Crystal record: NaSnH (P21/m)

NaSnH was built from KSnH (P21/m; itself a constructed crystal) by replacing K by Na.

r2SCAN: meta-GGA DFT (VASP), gave the structure
HSE06: hybrid DFT (VASP), at the r2SCAN geometry
PBEsol: plane-wave DFT (Quantum ESPRESSO), relaxed for itself
PET-MAD-S 1.6: machine-learned potential, relaxed for itself

Computing times, on virtual CPUs of a shared Intel Xeon server
Method | k-points | One run
r2SCAN (VASP) | 6×6×4 | not given
PBEsol (Quantum ESPRESSO) | 6×6×4 | 2.5 min on 2 CPUs
MS2 (VASP) | 6×6×4 | not given
HLE17 (VASP) | 6×6×4 | not given
HSE06 (VASP) | 3×3×2 | not given
HSE12 (VASP) | 3×3×2 | not given
PET-MAD-S 1.6 | n/a | under 1 s on 1 CPU
One run is the wall time to compute the 6-atom cell from scratch, at fixed geometry with those k-points, plus any analysis of its bands, orbitals and charges, which differs between methods.

The crystal is monoclinic (P21/m). Its primitive cell in extended XYZ format, in Å:
6
Lattice="5.0116 0 -0.1019 0 4.4888 0 -2.613 0 5.7982" pbc="T T T"
H -2.02 3.367 4.943
H 4.419 1.122 0.753
Na 0.158 3.367 1.563
Na 2.241 1.122 4.133
Sn -0.207 3.367 4.785
Sn 2.605 1.122 0.911

Na has 3 H at 2.46 to 2.47 Å.

Band gap (eV): r2SCAN gives 0.16, HSE06 gives 0.34, PBEsol gives 0.00
Formation energy (eV/atom): r2SCAN gives −0.166, PBEsol gives −0.136, PET-MAD-S 1.6 gives −0.145
Volume per atom (Å³): r2SCAN gives 21.54, PBEsol gives 20.90, PET-MAD-S 1.6 gives 21.51
Bulk modulus (GPa): PBEsol gives 21, PET-MAD-S 1.6 gives 21
Shear modulus (GPa): PBEsol gives 13, PET-MAD-S 1.6 gives 12
Debye temperature from elasticity (K): PBEsol gives 220, PET-MAD-S 1.6 gives 218
Highest TO phonon at Γ (cm⁻¹): PBEsol gives 1377, PET-MAD-S 1.6 gives 1418

The r2SCAN gap is so narrow that the bands may be crossed or inverted.

At 0 K, PBEsol finds no imaginary vibration at the zone centre.